Relaxed structures from a DFT study of the Σ15 (5-12)[11-2] symmetric tilt grain boundary in bcc W

They can include metastable forms and reference structures, such as a clean host or a free molecule. Learned potentials proposed many of the starting structures, and made any amorphous part.

One form of the boundary (W44), relaxed in r2SCAN:
{"group": "P2_1", "cell": {"a": 5.255, "b": 26.13, "c": 5.255, "beta": 95.22}, "sites": [["W", "2a", 0.0002, 0.2708, 0.6849], ["W", "2a", 0.0093, 0.1192, 0.0493], ["W", "2a", 0.0374, 0.9652, 0.4195], ["W", "2a", 0.0562, 0.8174, 0.7871], ["W", "2a", 0.0989, 0.4211, 0.0457], ["W", "2a", 0.1265, 0.5758, 0.4165], ["W", "2a", 0.144, 0.1645, 0.5182], ["W", "2a", 0.1723, 0.7245, 0.7895], ["W", "2a", 0.1724, 0.0091, 0.8853], ["W", "2a", 0.2168, 0.8575, 0.2574], ["W", "2a", 0.2336, 0.3755, 0.5205], ["W", "2a", 0.2611, 0.5318, 0.8828], ["W", "2a", 0.2794, 0.2104, 0.9926], ["W", "2a", 0.2973, 0.6859, 0.2541], ["W", "2a", 0.3054, 0.0534, 0.3518], ["W", "2a", 0.3437, 0.8989, 0.7205], ["W", "2a", 0.3713, 0.3272, 0.9769], ["W", "2a", 0.3944, 0.4873, 0.3488], ["W", "2a", 0.4304, 0.6418, 0.716], ["W", "2a", 0.4374, 0.2615, 0.4452], ["W", "2a", 0.4395, 0.0979, 0.8178], ["W", "2a", 0.4734, 0.943, 0.1852]]}

One form of the boundary (W92), relaxed in r2SCAN:
92
Lattice="3.8812 -3.543 0 7.7624 7.0861 0 0 0 27.2504" pbc="T T T"
W 3.092 0.909 0.148
W 6.968 4.454 0.124
W 5.675 1.621 0.712
W 9.559 5.16 0.703
W 4.391 -1.221 1.308
W 8.261 2.332 1.287
W 6.961 -0.513 1.891
W 10.865 3.035 1.877
W 5.654 3.76 2.42
W 1.801 0.203 2.462
W 4.397 0.913 3.025
W 8.266 4.463 2.987
W 3.12 -1.929 3.558
W 6.937 1.595 3.572
W 9.586 2.449 4.203
W 5.622 -1.234 4.271
W 4.328 2.978 4.76
W 8.416 6.384 4.91
W 6.861 3.814 5.143
W 3.168 0.301 5.27
W 5.648 0.89 6.075
W 8.181 1.572 6.24
W 3.348 -2.24 6.287
W 8.635 4.146 6.972
W 1.983 -0.193 7.472
W 5.914 3.25 7.509
W 3.305 2.533 7.691
W 7.169 6.165 7.917
W 4.644 -1.556 8.505
W 8.558 1.933 8.738
W 5.964 1.151 9.071
W 9.848 4.774 9.202
W 3.371 0.531 9.676
W 7.254 4.072 9.77
W 0.768 -0.188 10.289
W 4.663 3.303 10.294
W 5.967 -0.914 10.827
W 9.854 2.639 10.911
W 3.374 -1.607 11.441
W 7.241 1.91 11.474
W 4.672 1.205 12.01
W 8.546 4.762 12.051
W 2.081 0.514 12.594
W 5.953 4.043 12.623
W 7.261 -0.21 13.173
W 11.143 3.347 13.195
W 4.675 -0.911 13.749
W 8.551 2.634 13.773
W 2.084 -1.617 14.328
W 5.968 1.922 14.337
W 3.382 1.211 14.912
W 7.252 4.764 14.933
W 0.779 0.508 15.502
W 4.682 4.056 15.516
W 5.99 -0.217 16.045
W 9.843 3.34 16.087
W 3.378 -0.92 16.613
W 7.247 2.63 16.65
W 4.707 1.948 17.197
W 8.524 5.472 17.183
W 2.058 1.094 17.828
W 6.022 4.777 17.896
W 7.316 0.565 18.385
W 3.228 -2.841 18.536
W 4.782 -0.271 18.768
W 8.475 3.242 18.895
W 5.996 2.653 19.7
W 3.462 1.971 19.865
W 8.296 5.783 19.912
W 3.008 -0.603 20.597
W 5.73 0.293 21.134
W 9.66 3.736 21.097
W 8.339 1.01 21.316
W 4.474 -2.622 21.542
W 6.999 5.099 22.13
W 3.085 1.61 22.363
W 5.68 2.392 22.696
W 1.795 -1.231 22.827
W 8.272 3.012 23.301
W 4.39 -0.529 23.395
W 6.981 0.24 23.92
W 10.876 3.731 23.914
W 1.79 0.904 24.536
W 5.677 4.457 24.452
W 4.403 1.633 25.099
W 8.27 5.15 25.066
W 6.972 2.338 25.636
W 3.098 -1.219 25.676
W 5.691 -0.5 26.248
W 9.562 3.029 26.219
W 0.5 0.196 26.82
W 4.383 3.753 26.798

One form of the boundary (W44), relaxed in r2SCAN:
{"group": "P2_1", "cell": {"a": 5.255, "b": 26.111, "c": 5.255, "beta": 95.22}, "sites": [["W", "2a", 0.0182, 0.385, 0.3108], ["W", "2a", 0.0272, 0.2339, 0.4286], ["W", "2a", 0.0519, 0.5378, 0.6784], ["W", "2a", 0.0788, 0.6975, 0.0444], ["W", "2a", 0.0815, 0.0827, 0.79], ["W", "2a", 0.1128, 0.9262, 0.1548], ["W", "2a", 0.1459, 0.3344, 0.7522], ["W", "2a", 0.186, 0.4938, 0.1431], ["W", "2a", 0.2133, 0.1264, 0.2534], ["W", "2a", 0.217, 0.6479, 0.5105], ["W", "2a", 0.2475, 0.9725, 0.6227], ["W", "2a", 0.2585, 0.8123, 0.9492], ["W", "2a", 0.2806, 0.3027, 0.2155], ["W", "2a", 0.3194, 0.4496, 0.6117], ["W", "2a", 0.3491, 0.6045, 0.979], ["W", "2a", 0.3492, 0.1704, 0.7211], ["W", "2a", 0.381, 0.016, 0.0891], ["W", "2a", 0.4064, 0.7596, 0.3656], ["W", "2a", 0.4149, 0.8634, 0.451], ["W", "2a", 0.4537, 0.406, 0.0736], ["W", "2a", 0.485, 0.5601, 0.4451], ["W", "2a", 0.4894, 0.2123, 0.1848]]}

One form of the boundary (W44), relaxed in r2SCAN:
{"group": "P2_1", "cell": {"a": 5.255, "b": 26.111, "c": 5.255, "beta": 95.22}, "sites": [["W", "2a", 0.0106, 0.6623, 0.3152], ["W", "2a", 0.0151, 0.01, 0.0549], ["W", "2a", 0.0464, 0.8559, 0.4264], ["W", "2a", 0.085, 0.3133, 0.049], ["W", "2a", 0.0936, 0.2096, 0.1344], ["W", "2a", 0.1189, 0.466, 0.4109], ["W", "2a", 0.1508, 0.6204, 0.7789], ["W", "2a", 0.151, 0.0544, 0.521], ["W", "2a", 0.1807, 0.8995, 0.8883], ["W", "2a", 0.2194, 0.7526, 0.2845], ["W", "2a", 0.2415, 0.2622, 0.5507], ["W", "2a", 0.2525, 0.4224, 0.8773], ["W", "2a", 0.283, 0.0979, 0.9895], ["W", "2a", 0.2866, 0.5763, 0.2466], ["W", "2a", 0.3141, 0.9437, 0.3569], ["W", "2a", 0.3541, 0.7843, 0.7479], ["W", "2a", 0.3871, 0.3761, 0.3452], ["W", "2a", 0.4184, 0.5327, 0.71], ["W", "2a", 0.4213, 0.1474, 0.4556], ["W", "2a", 0.4481, 0.9877, 0.8216], ["W", "2a", 0.4728, 0.6838, 0.0714], ["W", "2a", 0.4818, 0.8349, 0.1893]]}

One form of the boundary (W44), relaxed in r2SCAN:
{"group": "P2_1", "cell": {"a": 5.255, "b": 26.199, "c": 5.255, "beta": 95.22}, "sites": [["W", "2a", 0.0165, 0.3393, 0.8552], ["W", "2a", 0.0447, 0.1826, 0.8707], ["W", "2a", 0.0527, 0.4887, 0.2256], ["W", "2a", 0.061, 0.2633, 0.1678], ["W", "2a", 0.0818, 0.033, 0.2421], ["W", "2a", 0.082, 0.6466, 0.5955], ["W", "2a", 0.1118, 0.8752, 0.6116], ["W", "2a", 0.1851, 0.4451, 0.6888], ["W", "2a", 0.2146, 0.0767, 0.7061], ["W", "2a", 0.2206, 0.5982, 0.0569], ["W", "2a", 0.2328, 0.7601, 0.3929], ["W", "2a", 0.2498, 0.9236, 0.0721], ["W", "2a", 0.2711, 0.2605, 0.6525], ["W", "2a", 0.3176, 0.4011, 0.1598], ["W", "2a", 0.347, 0.1206, 0.1779], ["W", "2a", 0.3498, 0.555, 0.5255], ["W", "2a", 0.3791, 0.9666, 0.542], ["W", "2a", 0.4086, 0.7105, 0.8892], ["W", "2a", 0.4457, 0.8111, 0.9014], ["W", "2a", 0.4617, 0.3571, 0.6231], ["W", "2a", 0.4855, 0.5108, 0.9919], ["W", "2a", 0.4893, 0.1639, 0.6412]]}

The cleaved cell (W44), relaxed in r2SCAN:
44
Lattice="3.8812 3.543 0 -3.8812 3.543 0 0 0 39.1299" pbc="T T F"
W -1.149 1.26 7.163
W 0.22 4.074 7.673
W -2.375 3.312 8.161
W 2.761 2.623 8.661
W 0.163 1.909 9.253
W 1.432 4.752 9.868
W -1.153 4.035 10.435
W 0.137 6.872 11.016
W 1.453 2.623 11.597
W -1.131 1.922 12.169
W 0.167 4.754 12.753
W -2.424 4.04 13.324
W 2.753 3.329 13.906
W 0.163 2.622 14.478
W 1.469 5.457 15.052
W -1.129 4.743 15.632
W 0.196 0.505 16.208
W 1.453 3.309 16.787
W -1.125 2.664 17.399
W 0.146 5.398 17.868
W -2.359 4.773 18.657
W 2.828 4.091 18.917
W 1.214 5.964 20.132
W -0.045 3.121 20.378
W 2.384 3.672 21.342
W -2.779 4.503 21.707
W -0.177 5.131 22.35
W -1.461 2.348 22.908
W 1.1 3.023 23.507
W -0.166 0.208 24.094
W -1.478 4.455 24.649
W 1.115 5.165 25.225
W -0.185 2.33 25.807
W 2.407 3.042 26.376
W -2.771 3.755 26.964
W -0.187 4.457 27.533
W -1.502 1.622 28.115
W 1.088 2.327 28.696
W -0.209 6.588 29.261
W -1.476 3.745 29.877
W 1.122 4.459 30.468
W -0.13 1.609 30.968
W 2.463 2.368 31.457
W -2.791 3.098 31.967
